Relaxed structures: amorphous SiO2/HfO2 with an oxide layer of 75% Ca and 25% U

Each slab has the added oxide between SiO2 below and HfO2 above. Learned potentials melted, quenched and relaxed it. DFT then relaxed only its middle, for up to 12 steps.

A slab (Ca6Hf24O108Si24U2), relaxed in r2SCAN:
164
Lattice="10.5 0 0 0 10.5 0 0 0 29" pbc="T T F"
O 3.003 5.303 5.131
O 2.218 7.992 5.165
O 0.328 6.162 5.364
O 0.389 10.054 5.402
O 3.007 0.001 5.694
O 3.948 2.685 5.685
Si 1.937 6.441 5.669
O 8.006 0.011 5.823
O 5.602 4.932 5.911
O 9.13 8.247 5.891
Si 1.809 9.397 5.927
Si 4.059 4.326 5.977
O 8.254 5.712 6.129
Si 9.542 6.713 6.242
Si 9.46 9.825 6.185
Si 3.913 1.186 6.404
O 5.473 0.71 6.56
Si 6.841 5.403 6.909
Si 6.946 0.243 7.066
O 2.064 6.485 7.295
O 3.537 4.511 7.458
O 1.465 8.93 7.49
O 6.519 6.773 7.732
O 9.767 10.467 7.675
O 3.166 1.264 7.849
O 10.076 6.903 7.769
O 6.835 9.361 7.936
O 7.665 1.368 8.017
O 7.048 4.171 7.964
Si 1.074 7.456 8.13
Si 9.141 1.09 8.692
Si 6.793 7.977 8.791
O 10.055 2.446 8.927
Si 3.369 4.349 9.014
Si 3.114 0.686 9.388
O 2.086 3.437 9.415
O 3.499 9.608 9.444
Si 6.482 3.826 9.474
O 5.291 7.759 9.461
O 4.842 3.923 9.585
O 1.212 7.457 9.729
O 1.514 0.856 9.751
Si 0.908 2.361 9.827
O 3.155 5.719 9.807
O 9.204 0.405 10.102
O 6.745 2.369 10.139
O 7.611 8.399 10.182
O 3.966 1.45 10.448
Si 4.372 8.661 10.408
O 7.137 4.874 10.534
Si 2.273 6.708 10.699
O 3.311 7.79 11.308
O 0.611 2.626 11.402
O 5.408 9.381 11.434
Si 7.028 9.282 11.476
Si 6.993 1.909 11.682
O 7.497 0.345 11.814
Ca 4.031 3.022 11.82
O 9.399 5.284 11.814
O 1.526 5.819 11.802
Ca 9.971 0.009 11.981
Si 7.908 4.665 11.972
O 8.084 3.031 12.222
O 5.745 2.019 12.67
Si 0.216 5.492 12.722
O 7.607 8.568 12.798
Si 0.992 2.657 13.002
O 7.056 5.412 13.117
O 2.542 2.359 13.315
O 0.54 4.127 13.536
O 0.189 1.429 13.671
O 0.032 6.733 13.698
O 9.957 9.382 14.129
Si 7.269 8.667 14.425
O 5.791 7.935 14.607
O 2.045 8.702 14.625
Ca 2.342 0.49 14.73
Ca 6.032 1.425 14.791
Hf 6.556 5.993 14.96
O 7.433 10.162 14.985
O 6.023 3.821 15.093
O 8.162 7.503 15.171
U 0.197 8.094 15.266
Ca 9.431 0.914 15.437
Ca 3.71 7.814 15.821
O 4.405 0.314 16.056
O 7.805 2.243 16.139
O 7.924 5.052 16.238
O 4.855 5.927 16.155
O 1.087 6.726 16.238
O 0.847 10.493 16.241
Si 7.06 3.631 16.291
O 6.341 3.929 17.764
O 2.923 9.333 17.805
O 2.776 4.246 17.912
O 6.328 9.361 17.93
O 9.61 9.423 17.91
O 2.73 1.426 18.049
O 9.937 4.235 17.982
O 2.943 6.756 18.01
U 4.523 0.138 18.068
O 6.261 1.359 18.095
O 9.736 1.417 18.058
Hf 4.549 5.441 18.114
O 9.786 6.73 18.09
Hf 0.946 0.194 18.2
O 6.417 6.546 18.174
Hf 1.099 5.457 18.268
Hf 8.209 5.457 18.326
Hf 8.012 0.125 18.444
Hf 2.8 2.887 19.51
Hf 9.864 2.861 19.519
Hf 6.32 8.003 19.545
Hf 2.829 8.054 19.534
Hf 9.787 8.114 19.532
Hf 6.29 2.811 19.568
O 4.619 3.979 19.647
O 1.073 9.208 19.6
O 8.045 3.969 19.71
O 4.554 9.268 19.725
O 1.104 4.025 19.795
O 1.12 6.701 19.937
O 8.019 9.247 19.876
O 8.033 1.444 20.006
O 1.031 1.494 19.965
O 4.536 1.461 19.966
O 4.57 6.725 19.959
O 8.112 6.733 20.018
O 2.815 2.617 21.67
O 6.312 2.617 21.666
O 9.813 2.619 21.667
O 2.816 7.864 21.653
O 6.319 7.868 21.652
O 9.822 7.865 21.651
O 6.317 5.338 21.845
O 2.817 0.09 21.857
O 6.316 0.091 21.861
O 9.819 0.091 21.855
O 2.819 5.335 21.853
O 9.818 5.337 21.851
Hf 1.067 1.206 22.149
Hf 1.069 6.452 22.133
Hf 4.568 6.454 22.132
Hf 8.068 6.455 22.131
Hf 4.566 1.207 22.153
Hf 8.068 1.207 22.15
Hf 6.317 3.873 23.246
Hf 9.816 3.871 23.249
Hf 2.817 9.113 23.241
Hf 6.318 9.116 23.242
Hf 9.819 9.114 23.238
Hf 2.818 3.87 23.251
O 1.063 2.572 23.623
O 4.569 2.575 23.627
O 8.065 2.577 23.622
O 1.067 7.816 23.609
O 4.571 7.822 23.604
O 8.07 7.822 23.604
O 1.067 5.015 23.667
O 4.569 5.019 23.667
O 8.064 5.021 23.665
O 1.067 10.259 23.671
O 4.564 10.262 23.676
O 8.07 10.263 23.671

A slab (Ca6Hf24O108Si24U2), relaxed in r2SCAN:
164
Lattice="10.5 0 0 0 10.5 0 0 0 29" pbc="T T F"
O 2.867 2.865 5.348
O 5.545 3.432 5.315
O 0.218 3.483 5.31
O 0.972 0.906 5.447
O 7.656 1.917 5.384
O 0.403 8.743 5.504
O 8.999 10.304 5.503
O 10.279 6.094 5.621
O 8.203 4.44 5.72
Si 1.363 2.436 5.837
Si 7.058 3.302 5.932
O 2.228 7.192 6.033
Si 0.024 10.211 6.025
Si 9.795 4.607 6.071
Si 7.805 0.562 6.249
Si 4.264 2.882 6.194
Si 0.621 7.326 6.244
O 6.435 10.212 6.244
O 4.045 9.175 6.494
O 4.459 1.349 6.723
Si 3.308 7.849 7.042
Si 5.028 10.358 7.027
O 4.31 6.599 7.332
O 1.403 2.57 7.459
O 6.815 3.069 7.503
O 4.238 3.925 7.452
O 10.083 4.404 7.682
O 0.079 10.281 7.662
O 8.265 0.832 7.794
O 0.199 7.421 7.828
O 2.075 5.135 7.864
Si 3.682 5.298 8.086
Si 1.043 3.939 8.258
O 2.537 8.238 8.431
O 5.268 10.115 8.606
Si 9.358 0.05 8.715
Si 6.836 3.522 9.072
Si 1.192 7.642 9.135
O 6.93 5.152 9.251
O 8.79 9.25 9.399
O 3.979 5.55 9.612
O 8.238 2.943 9.663
O 0.531 3.505 9.748
O 9.97 1.075 9.891
O 3.099 1.931 9.96
O 5.537 3.108 9.969
O 1.513 6.275 10.114
O 4.936 8.025 10.229
O 0.781 8.711 10.223
Si 5.229 9.629 10.154
Si 9.71 2.676 10.269
Ca 1.881 0.23 10.618
O 7.825 7.277 10.55
Si 7.152 5.846 10.696
Si 4.09 2.804 10.801
Si 2.863 5.573 10.788
Si 8.036 8.855 10.772
O 6.729 9.799 10.768
O 4.21 10.318 11.188
O 3.133 4.095 11.365
O 8.007 4.853 11.632
O 5.798 5.982 11.614
Si 4.824 7.326 11.699
O 9.671 2.953 11.878
O 3.311 6.685 11.896
O 4.748 2.308 12.244
Ca 0.566 7.601 12.183
O 8.825 9.041 12.17
O 10.469 5.533 12.519
Si 9.331 4.456 12.585
O 0.687 10.115 12.589
O 5.16 8.264 12.921
Ca 6.261 3.992 13.117
O 6.897 0.723 13.213
U 4.946 0.435 13.379
O 2.902 0.349 13.629
U 9.047 0.123 13.694
Si 1.635 9.837 13.877
O 8.578 4.319 14.02
O 1.987 8.266 14.045
O 9.286 1.739 14.424
O 5.224 4.999 14.702
Ca 4.269 7.251 14.822
O 5.05 1.806 15.028
O 8.307 9.514 15.009
O 4.823 9.695 15.016
O 0.628 10.211 15.098
O 0.607 4.952 15.925
Hf 9.052 5.089 15.937
O 9.109 6.97 15.948
Ca 0.913 7.441 16.067
O 1.146 2.382 16.238
Hf 5.175 3.797 16.258
O 3.181 4.136 16.401
Si 1.6 3.853 16.638
O 7.178 4.421 16.599
Hf 4.781 0.315 16.732
O 3.082 6.998 16.735
Hf 0.768 0.564 17.017
Ca 8.328 8.935 17.324
O 9.343 0.791 17.398
O 2.965 0.411 17.494
O 5.452 2.004 17.552
O 0.331 8.985 17.627
O 5.773 9.357 17.622
O 5.128 5.016 17.928
O 9.157 5.001 18.035
O 1.597 4.285 18.247
Hf 3.237 5.847 18.242
Hf 7.111 5.157 18.539
O 0.921 1.412 18.853
O 7.021 7.199 18.857
O 1.559 6.612 19.163
O 7.401 0.606 19.274
Hf 9.303 1.282 19.342
Hf 0.081 5.016 19.502
Hf 5.57 8.45 19.461
Hf 2.732 0.968 19.576
Hf 5.928 1.87 19.566
O 6.996 3.499 19.566
Hf 0.623 8.424 19.582
O 4.268 7.005 19.653
O 4.009 2.635 19.932
O 4.604 10.348 19.922
O 9.721 3.202 20.027
O 9.705 6.741 20.044
O 2.054 9.691 19.953
O 9.696 9.949 20.02
O 5.677 1.385 21.649
O 0.428 1.386 21.651
O 0.43 4.887 21.652
O 5.68 4.887 21.652
O 0.429 8.386 21.651
O 5.679 8.385 21.652
O 3.15 1.384 21.846
O 8.401 1.383 21.845
O 3.15 4.882 21.847
O 8.402 4.883 21.847
O 3.151 8.381 21.847
O 8.401 8.383 21.847
Hf 4.264 3.132 22.135
Hf 9.516 3.132 22.135
Hf 4.266 6.633 22.136
Hf 9.515 6.634 22.135
Hf 4.264 10.133 22.134
Hf 9.514 10.133 22.134
Hf 1.679 1.382 23.235
Hf 6.928 1.381 23.235
Hf 1.679 4.881 23.237
Hf 6.929 4.881 23.236
Hf 1.679 8.38 23.236
Hf 6.929 8.381 23.235
O 0.383 3.135 23.609
O 5.633 3.135 23.607
O 0.382 6.637 23.611
O 5.632 6.636 23.61
O 0.383 10.135 23.608
O 5.632 10.137 23.608
O 2.825 3.131 23.66
O 8.075 3.131 23.659
O 2.824 6.629 23.66
O 8.073 6.631 23.659
O 2.824 10.131 23.657
O 8.074 10.131 23.658

A slab (Ca6Hf24O108Si24U2), relaxed in r2SCAN:
164
Lattice="10.5 0 0 0 10.5 0 0 0 29" pbc="T T F"
O 1.528 5.65 5.225
O 10.086 7.745 5.324
O 2.357 2.89 5.426
O 7.409 8.107 5.412
O 4.692 8.739 5.365
O 2.846 0.21 5.473
O 0.362 1.265 5.5
O 3.949 4.829 5.849
O 2.122 8.178 5.844
Si 0.961 7.053 5.906
O 8.904 10.155 5.894
Si 1.901 1.433 5.988
Si 2.369 4.428 5.979
Si 8.849 8.543 6.045
O 8.444 2.309 6.125
O 6.804 4.389 6.138
Si 3.306 9.261 6.072
Si 5.981 8.136 6.176
Si 9.491 1.085 6.345
Si 5.364 5.053 6.619
O 5.612 6.641 6.659
Si 8.04 3.655 6.949
O 9.398 4.539 7.2
O 1.598 4.3 7.435
O 0.579 6.617 7.423
O 6.166 9.104 7.483
O 1.927 1.31 7.621
O 8.875 8.168 7.619
O 3.611 9.394 7.671
O 9.86 1.13 7.932
Si 0.256 5.11 7.938
O 0.749 9.37 7.853
O 5.057 4.369 8.05
O 7.438 3.297 8.426
Si 10.025 8.806 8.559
Si 4.966 9.235 8.562
Si 0.757 1.27 8.737
Si 6.122 3.852 9.123
O 5.154 0.114 9.426
O 0.534 2.733 9.364
O 0.151 5.211 9.547
O 4.739 8.114 9.741
O 5.722 2.59 9.989
O 1.025 0.353 10.056
O 6.386 5.059 10.111
O 9.675 9.041 10.115
Si 0.62 3.909 10.441
Si 5.06 1.259 10.528
O 2.186 4.061 10.864
O 3.59 1.732 11.007
Si 0.069 10.086 11.138
Si 4.53 7.822 11.348
Si 3.214 3.162 11.745
O 10.137 3.679 11.675
Si 5.869 5.05 11.664
O 6.015 0.954 11.839
O 5.461 6.596 11.789
O 2.993 7.528 11.807
O 9.736 0.664 11.983
O 4.496 4.17 11.989
Ca 8.088 2.353 12.117
O 0.947 9.142 12.124
O 5.131 9.063 12.201
O 7.089 4.462 12.486
Si 1.731 7.885 12.843
Ca 9.227 5.396 12.905
Si 5.65 10.355 13.013
O 2.567 2.83 13.176
O 0.702 6.652 13.161
Ca 0.417 2.167 13.517
O 7.018 10.146 13.865
O 4.446 0.35 13.969
O 9.068 3.274 13.985
Ca 3.368 5.062 14.2
O 2.317 8.246 14.319
O 5.103 6.561 14.418
O 7.885 5.871 14.778
O 4.354 3.148 15.234
Si 6.347 6.126 15.31
Si 7.315 0.185 15.418
O 7.241 1.799 15.366
U 3.478 1.574 15.518
O 1.71 2.181 15.507
Ca 4.257 8.497 15.498
Hf 7.989 3.661 15.579
Ca 0.74 7.229 15.663
O 6.101 4.584 15.978
O 8.755 10.196 16.01
O 2.335 5.693 16.067
O 2.678 10.368 16.101
O 5.978 10.117 16.207
O 9.566 4.361 16.512
O 6.084 6.899 16.731
O 0.675 8.95 17.703
O 4.121 1.122 17.898
O 7.454 3.654 17.856
O 0.491 6.373 17.93
O 4.055 9.039 17.935
O 0.505 0.952 18.03
Hf 2.339 5.248 17.955
O 7.567 8.947 18.041
Hf 9.27 10.177 18.017
O 7.57 0.962 18.092
U 5.879 5.138 18.11
O 4.107 6.363 18.117
O 3.845 3.852 18.224
Hf 2.255 10.247 18.172
O 7.789 6.085 18.306
Hf 5.886 10.135 18.26
Hf 9.52 4.934 18.372
O 1.011 3.865 18.647
Hf 4.189 2.33 19.496
Hf 7.563 2.351 19.505
Hf 0.596 7.688 19.501
Hf 0.429 2.213 19.57
Hf 7.67 7.667 19.573
Hf 4.047 7.751 19.563
O 9.42 8.837 19.639
O 9.259 3.467 19.727
O 5.856 3.584 19.706
O 5.821 8.774 19.813
O 2.295 8.931 19.756
O 2.356 1.283 19.897
O 2.307 6.32 19.92
O 5.779 1.028 19.956
O 9.275 0.981 19.984
O 5.845 6.272 19.963
O 9.467 6.331 20.067
O 0.581 2.214 21.661
O 4.082 2.213 21.663
O 7.584 2.215 21.662
O 0.584 7.462 21.661
O 4.082 7.463 21.658
O 7.582 7.465 21.66
O 0.586 4.936 21.857
O 4.084 4.936 21.858
O 7.584 4.938 21.856
O 0.589 10.188 21.859
O 4.085 10.186 21.858
O 7.584 10.188 21.857
Hf 2.337 0.801 22.148
Hf 5.835 0.802 22.147
Hf 9.336 0.801 22.145
Hf 2.335 6.051 22.145
Hf 5.834 6.051 22.144
Hf 9.335 6.051 22.143
Hf 0.585 3.465 23.246
Hf 4.085 3.466 23.247
Hf 7.585 3.466 23.246
Hf 0.586 8.715 23.245
Hf 4.084 8.713 23.245
Hf 7.583 8.715 23.245
O 2.333 2.173 23.617
O 5.834 2.173 23.617
O 9.335 2.169 23.618
O 2.337 7.422 23.615
O 5.833 7.422 23.615
O 9.333 7.419 23.615
O 2.335 4.614 23.675
O 5.835 4.613 23.672
O 9.335 4.611 23.668
O 2.335 9.863 23.677
O 5.834 9.863 23.673
O 9.335 9.859 23.668

A slab (Ca6Hf24O108Si24U2), relaxed in r2SCAN:
164
Lattice="10.5 0 0 0 10.5 0 0 0 29" pbc="T T F"
O 2.196 9.582 5.169
O 3.457 1.497 5.309
O 4.907 9.695 5.328
O 2.229 6.995 5.454
O 3.56 4.339 5.552
O 10.252 8.343 5.685
Si 3.481 10.419 5.74
Si 1.383 8.343 5.888
O 7.583 8.795 5.939
Si 3.714 2.834 6.239
Si 2.72 5.62 6.218
O 10.402 2.577 6.449
Si 6.082 9.27 6.404
O 9.355 0.16 6.525
O 1.267 4.969 6.539
Si 9.071 9.065 6.596
O 5.261 2.635 6.759
O 6.335 0.138 7.22
Si 0.986 3.529 7.213
Si 9.438 1.567 7.305
O 2.467 2.821 7.335
O 5.471 8.047 7.268
O 3.37 10.364 7.38
O 7.912 2.169 7.458
O 3.667 6.087 7.465
O 1.453 8.596 7.494
Si 6.341 1.71 7.575
O 9.073 8.654 8.184
Si 4.519 7.212 8.277
Si 2.511 9.425 8.398
O 0.241 3.894 8.586
O 10.253 1.353 8.699
O 9.43 6.233 8.925
O 3.45 8.221 8.988
O 6.018 1.726 9.175
O 5.358 6.32 9.285
Si 9.006 7.692 9.461
O 1.783 10.251 9.52
Si 10.181 4.963 9.712
Si 0.8 1.005 9.898
O 7.471 7.726 10.076
O 1.815 2.146 10.404
O 8.989 4.198 10.574
O 0.842 5.551 10.595
Ca 2.876 6.047 10.625
Si 6.243 6.795 10.56
O 10.014 8.311 10.566
O 3.642 4.122 10.687
Si 5.947 1.627 10.792
O 10.408 0.452 11.117
O 4.374 1.64 11.19
Si 3.14 2.73 11.203
O 6.815 5.523 11.316
O 6.839 2.839 11.421
O 4.99 7.485 11.394
O 6.569 0.263 11.479
Si 7.73 4.197 11.593
Si 10.175 9.448 11.724
O 8.757 9.546 12.473
O 2.657 2.772 12.791
O 0.84 9.178 12.768
Si 7.243 9.98 12.752
Si 5.072 7.894 13.005
O 6.587 8.489 13.002
O 8.038 4.326 13.171
O 9.615 1.951 13.525
O 3.892 8.757 13.592
O 5.147 6.396 13.665
O 1.791 5.26 13.839
Ca 1.928 7.617 13.926
Ca 1.059 0.871 13.974
Si 2.544 3.835 14.048
O 7.162 0.278 14.142
Ca 7.535 6.409 14.368
U 8.128 2.433 14.498
O 4.031 4.237 14.635
O 1.605 2.961 15.058
Si 4.662 5.664 15.083
O 9.601 5.838 15.065
O 6.603 2.869 15.308
O 1.438 9.781 15.583
O 6.313 8.315 15.739
O 6.047 5.581 15.92
O 3.824 6.787 15.916
Ca 4.116 9.636 15.937
O 8.834 1.009 16.045
U 0.464 4.865 15.969
O 1.194 7.259 15.978
O 9.282 3.453 16.152
O 9.396 8.756 16.272
Si 0.513 8.72 16.38
Hf 7.544 9.867 16.383
O 5.872 0.501 16.633
O 2.219 4.981 16.778
Hf 5.731 7.067 17.398
Hf 9.218 2.075 17.785
O 0.068 5.765 17.828
Hf 2.482 6.821 17.795
O 3.52 0.495 17.853
O 3.969 8.376 17.884
O 0.562 3.196 17.98
O 0.88 8.512 17.99
O 7.139 8.553 18.022
Hf 5.574 1.825 18.064
O 7.304 2.952 18.108
O 3.879 2.994 18.178
O 8.017 0.432 18.327
O 0.263 0.72 18.376
O 4.32 5.913 18.411
O 7.049 5.929 18.425
Ca 8.985 7.197 18.378
Hf 2.098 1.812 18.538
O 2.077 5.694 19.482
Hf 3.881 9.691 19.529
O 5.586 0.557 19.592
Hf 3.801 4.433 19.609
Hf 7.532 4.399 19.595
Hf 0.329 4.586 19.567
Hf 0.606 9.69 19.655
Hf 7.223 9.706 19.672
O 9.209 3.07 19.914
O 2.216 0.485 20.019
O 9.167 5.617 19.969
O 9.185 8.842 20.022
O 2.121 3.201 20.1
O 5.65 3.57 20.088
O 2.238 8.461 20.08
O 5.578 8.528 20.125
O 0.411 9.68 21.734
O 3.908 9.679 21.733
O 7.41 9.68 21.735
O 0.411 4.432 21.752
O 3.91 4.431 21.753
O 7.413 4.433 21.752
O 0.413 1.909 21.942
O 3.915 1.906 21.942
O 7.414 1.909 21.944
O 0.411 7.154 21.934
O 3.913 7.154 21.936
O 7.412 7.154 21.935
Hf 2.164 3.023 22.238
Hf 5.663 3.023 22.239
Hf 9.163 3.024 22.238
Hf 2.162 8.271 22.218
Hf 5.663 8.271 22.218
Hf 9.163 8.27 22.218
Hf 0.413 0.434 23.321
Hf 3.913 0.432 23.321
Hf 7.414 0.434 23.323
Hf 0.412 5.69 23.331
Hf 3.912 5.691 23.332
Hf 7.412 5.691 23.332
O 2.16 4.398 23.707
O 5.662 4.399 23.706
O 9.161 4.398 23.707
O 2.163 9.646 23.686
O 5.661 9.645 23.685
O 9.165 9.643 23.686
O 2.164 1.584 23.758
O 5.665 1.583 23.76
O 9.163 1.583 23.76
O 2.161 6.84 23.751
O 5.662 6.841 23.753
O 9.162 6.84 23.753

A slab (Ca6Hf24O108Si24U2), relaxed in r2SCAN:
164
Lattice="10.5 0 0 0 10.5 0 0 0 29" pbc="T T F"
O 2.8 1.732 5.117
O 3.78 4.45 5.211
O 2.109 9.531 5.35
O 5.702 6.305 5.466
O 2.849 6.98 5.543
Si 3.501 2.99 5.9
Si 4.111 5.93 5.861
O 8.087 7.658 5.936
Si 2.239 0.499 6.048
O 0.204 7.961 6.248
Si 1.842 8.138 6.191
O 8.111 5.045 6.338
Si 7.133 6.383 6.338
O 4.866 2.257 6.39
O 0.777 1.049 6.475
O 9.102 10.183 6.453
Si 9.228 8.556 6.705
O 8.94 2.442 6.763
Si 9.775 1.052 7.062
O 2.535 3.349 7.164
O 3.264 0.193 7.329
Si 8.142 3.76 7.364
O 4.159 5.885 7.485
O 6.579 3.515 7.641
O 2.259 8.384 7.76
Si 5.511 2.351 7.864
O 6.653 6.576 7.88
O 4.837 8.443 7.894
Si 3.508 9.333 8.223
Si 5.133 6.892 8.329
O 8.918 8.432 8.296
O 6.283 1.079 8.51
O 9.939 0.973 8.682
Si 2.794 3.078 8.733
O 4.367 2.756 8.933
O 8.663 4.085 8.874
O 1.818 1.905 9.332
O 2.339 4.394 9.609
Si 8.823 7.896 9.814
O 3.489 9.762 9.787
Si 0.409 1.363 9.884
O 5.292 6.848 9.951
O 8.022 6.481 10.16
Si 9.191 3.865 10.347
O 7.437 8.755 10.358
Ca 7.003 0.67 10.458
O 9.933 2.414 10.688
O 10.379 4.865 10.707
Si 6.687 7.259 10.681
O 10.174 7.895 10.65
O 0.545 0.116 10.86
Si 1.513 4.753 10.992
O 4.998 0.988 11.344
O 7.872 3.767 11.255
Si 3.953 10.289 11.268
O 1.736 6.301 11.442
Si 0.567 7.345 11.973
O 4.513 8.947 12.018
O 1.816 3.609 12.08
O 2.718 0.394 12.182
O 6.466 7.257 12.274
Si 1.195 10.253 12.329
O 1.416 8.671 12.4
Ca 3.812 2.632 12.7
Si 7.303 3.531 12.768
O 5.734 3.854 12.808
Si 5.712 8.543 13.01
O 7.763 1.944 13.071
Ca 10.382 2.524 13.141
O 10.195 6.85 13.193
O 6.616 9.887 13.249
O 0.366 0.423 13.491
O 8.108 4.418 13.827
Ca 6.116 5.544 14.376
O 5.373 7.829 14.397
U 7.084 0.816 14.804
Ca 9.865 5.448 14.84
O 0.528 3.472 14.975
O 3.182 3.13 15.122
O 5.667 2.383 15.206
O 8.082 9.332 15.58
O 7.649 6.704 15.744
O 5.682 10.329 15.835
Si 1.698 2.986 15.956
Ca 10.332 8.52 15.996
Si 4.534 3.214 16.084
O 0.997 6.596 16.097
O 8.303 1.349 16.161
O 5.016 4.747 16.293
U 6.511 8.292 16.255
O 1.659 1.412 16.402
O 4.838 7.525 16.869
O 1.796 3.908 17.285
O 4.171 2.498 17.509
Hf 1.268 5.878 17.854
O 9.919 7.318 18.016
O 10.286 9.914 17.956
O 6.701 9.847 18.137
Hf 1.38 0.761 18.244
O 6.761 1.89 18.216
O 10.18 1.939 18.212
O 10.023 4.752 18.152
Hf 5.166 5.896 18.192
O 6.923 7.24 18.194
O 3.266 10.216 18.228
O 6.887 4.712 18.253
Hf 8.501 0.865 18.438
O 3.269 5.455 18.427
Hf 5.05 0.831 18.487
Hf 8.491 6.003 18.688
O 1.667 7.582 19.18
O 1.767 2.216 19.581
Hf 10.305 3.376 19.65
Hf 3.207 3.671 19.551
O 4.86 7.55 19.578
Hf 10.257 8.611 19.596
Hf 6.715 3.317 19.713
Hf 6.722 8.599 19.742
Hf 3.221 8.761 19.686
O 4.86 2.233 19.908
O 8.498 2.233 19.952
O 8.54 10.007 20.019
O 1.434 4.706 20.112
O 5.064 4.757 20.066
O 8.51 7.47 20.115
O 1.411 9.966 20.112
O 5.063 10.037 20.149
O 8.54 4.706 20.219
O 3.249 3.61 21.783
O 6.749 3.608 21.785
O 10.249 3.611 21.786
O 3.25 8.858 21.783
O 6.749 8.859 21.784
O 10.248 8.86 21.782
O 3.249 0.885 21.979
O 6.75 0.886 21.981
O 10.249 0.887 21.98
O 3.249 6.136 21.981
O 6.751 6.136 21.98
O 10.25 6.138 21.977
Hf 1.499 5.024 22.268
Hf 4.999 5.024 22.268
Hf 8.5 5.023 22.268
Hf 1.498 10.274 22.265
Hf 4.999 10.273 22.268
Hf 8.498 10.275 22.267
Hf 3.249 2.359 23.366
Hf 6.749 2.361 23.368
Hf 10.25 2.36 23.368
Hf 3.25 7.61 23.368
Hf 6.751 7.608 23.367
Hf 10.25 7.609 23.366
O 1.502 3.654 23.74
O 4.995 3.654 23.741
O 8.496 3.655 23.742
O 1.498 8.904 23.739
O 4.999 8.904 23.741
O 8.498 8.904 23.741
O 1.498 1.213 23.791
O 4.999 1.213 23.792
O 8.5 1.215 23.793
O 1.498 6.463 23.793
O 5 6.463 23.793
O 8.502 6.463 23.793

A slab (Ca6Hf24O108Si24U2), relaxed in r2SCAN:
164
Lattice="10.5 0 0 0 10.5 0 0 0 30" pbc="T T F"
O 2.996 5.014 5.491
O 5.246 6.572 5.831
O 5.366 3.873 5.892
Si 4.455 5.193 6.194
O 7.318 8.254 6.426
O 0.257 4.085 6.455
O 7.016 1.911 6.63
Si 1.819 4.564 6.558
O 10.146 8.079 6.78
Si 5.887 7.631 6.916
O 3.101 0.407 7.012
O 2.465 3.141 7.08
Si 5.922 2.995 7.152
O 1.563 6.036 7.222
O 4.772 8.794 7.169
Si 8.675 8.676 7.264
O 8.685 10.321 7.313
O 2.119 8.527 7.598
Si 8.118 1.306 7.664
Si 0.922 7.451 7.661
Si 3.418 9.474 7.745
Si 3.167 1.871 7.76
O 9.255 2.443 7.775
O 4.739 2.2 7.908
Si 10.026 3.853 7.909
O 4.248 5.209 7.852
O 6.521 4.073 8.243
O 9.201 5.213 8.309
O 6.17 6.789 8.29
O 8.483 7.932 8.69
Si 5.619 5.339 8.762
O 7.323 1.287 9.079
O 0.644 3.569 9.063
O 2.486 1.594 9.215
Si 9.276 6.598 9.208
O 0.328 7.123 9.154
O 3.622 9.763 9.348
O 5.06 5.322 10.223
Si 2.908 0.416 10.256
Si 7.883 1.395 10.608
O 8.571 6.24 10.618
Si 0.885 3.331 10.663
O 8.213 2.946 10.911
O 0.55 1.809 10.992
O 1.72 10.2 11.112
O 9.05 0.435 11.232
O 3.969 1.109 11.279
O 2.282 3.928 11.274
O 6.584 1.023 11.55
O 10.343 4.153 11.612
Si 0.235 0.372 11.804
O 5.489 3.406 11.83
Si 5.234 5.017 11.777
Si 5.217 1.824 11.995
Si 7.959 6.158 12.111
Si 8.999 3.507 12.239
O 6.345 6.127 12.192
O 10.356 9.183 12.307
O 3.958 5.362 12.662
Si 2.488 4.644 12.755
O 8.271 4.786 12.888
O 8.544 7.344 12.991
O 1.506 5.924 13.052
O 0.736 0.715 13.337
O 9.073 2.446 13.418
Ca 1.996 9.383 13.429
Si 9.613 8.42 13.52
Ca 7.76 0.647 13.611
O 5.142 1.519 13.566
O 2.419 3.654 14.007
O 0.369 7.78 14.382
O 8.707 9.322 14.498
Si 1.056 6.263 14.603
Ca 0.519 2.57 14.661
O 6.057 9.659 14.652
O 0.073 5.154 15.21
O 3.324 9.955 15.26
U 4.945 0.691 15.499
O 2.372 6.518 15.528
O 7.012 1.519 15.714
Ca 2.984 4.3 16.236
O 8.458 7.069 16.197
U 7.268 8.501 16.188
O 4.42 2.318 16.344
Ca 8.805 4.711 16.438
Ca 3.537 8.05 16.634
O 9.22 2.442 16.75
O 1.403 2.882 16.733
O 5.795 7.011 16.666
Si 8.102 1.286 16.919
O 8.421 10.174 16.904
O 5.668 9.806 17.035
O 7.262 1.447 18.359
Hf 0.604 2.682 18.407
O 7.181 4.61 18.392
O 2.101 5.14 18.35
O 1.891 0.863 18.526
O 4.655 4.634 18.534
O 9.954 4.704 18.546
O 1.915 8.16 18.5
O 7.135 8.204 18.532
O 9.907 0.991 18.748
O 9.908 8.117 18.707
Hf 5.903 6.39 18.772
O 4.589 8.147 18.754
O 4.741 1.165 18.852
Hf 5.826 2.973 18.986
Hf 0.685 6.418 18.989
Hf 0.648 9.828 19.074
Hf 5.793 9.867 19.066
O 2.046 2.961 19.943
Hf 3.189 4.707 20.046
Hf 3.134 1.181 20.114
Hf 8.525 4.628 20.081
Hf 8.483 8.145 20.131
Hf 8.518 1.236 20.188
O 7.325 6.383 20.238
Hf 3.182 8.121 20.212
O 7.343 9.997 20.315
O 7.235 2.937 20.396
O 1.991 6.427 20.522
O 4.582 6.356 20.517
O 2.023 9.849 20.522
O 9.766 2.915 20.557
O 4.521 2.993 20.588
O 9.815 6.355 20.593
O 4.518 9.861 20.645
O 9.819 9.862 20.65
O 3.388 1.163 22.278
O 8.639 1.163 22.267
O 3.389 4.641 22.276
O 8.64 4.64 22.269
O 3.401 8.151 22.273
O 8.652 8.151 22.264
O 0.669 1.153 22.474
O 5.917 1.153 22.473
O 0.669 4.646 22.474
O 5.918 4.646 22.473
O 0.68 8.15 22.464
O 5.928 8.15 22.461
Hf 10.065 9.9 22.749
Hf 4.801 2.9 22.764
Hf 10.053 2.899 22.757
Hf 4.813 6.399 22.755
Hf 10.065 6.398 22.751
Hf 4.812 9.901 22.757
Hf 7.402 8.149 23.849
Hf 2.143 1.151 23.865
Hf 7.396 1.152 23.856
Hf 2.144 4.646 23.864
Hf 7.396 4.646 23.857
Hf 2.151 8.148 23.858
O 3.439 2.902 24.246
O 8.689 2.901 24.236
O 3.447 6.399 24.228
O 8.697 6.398 24.219
O 3.446 9.902 24.229
O 8.698 9.903 24.218
O 0.995 2.899 24.287
O 6.248 2.901 24.286
O 1.006 6.402 24.282
O 6.257 6.404 24.277
O 1.005 9.896 24.28
O 6.258 9.897 24.279
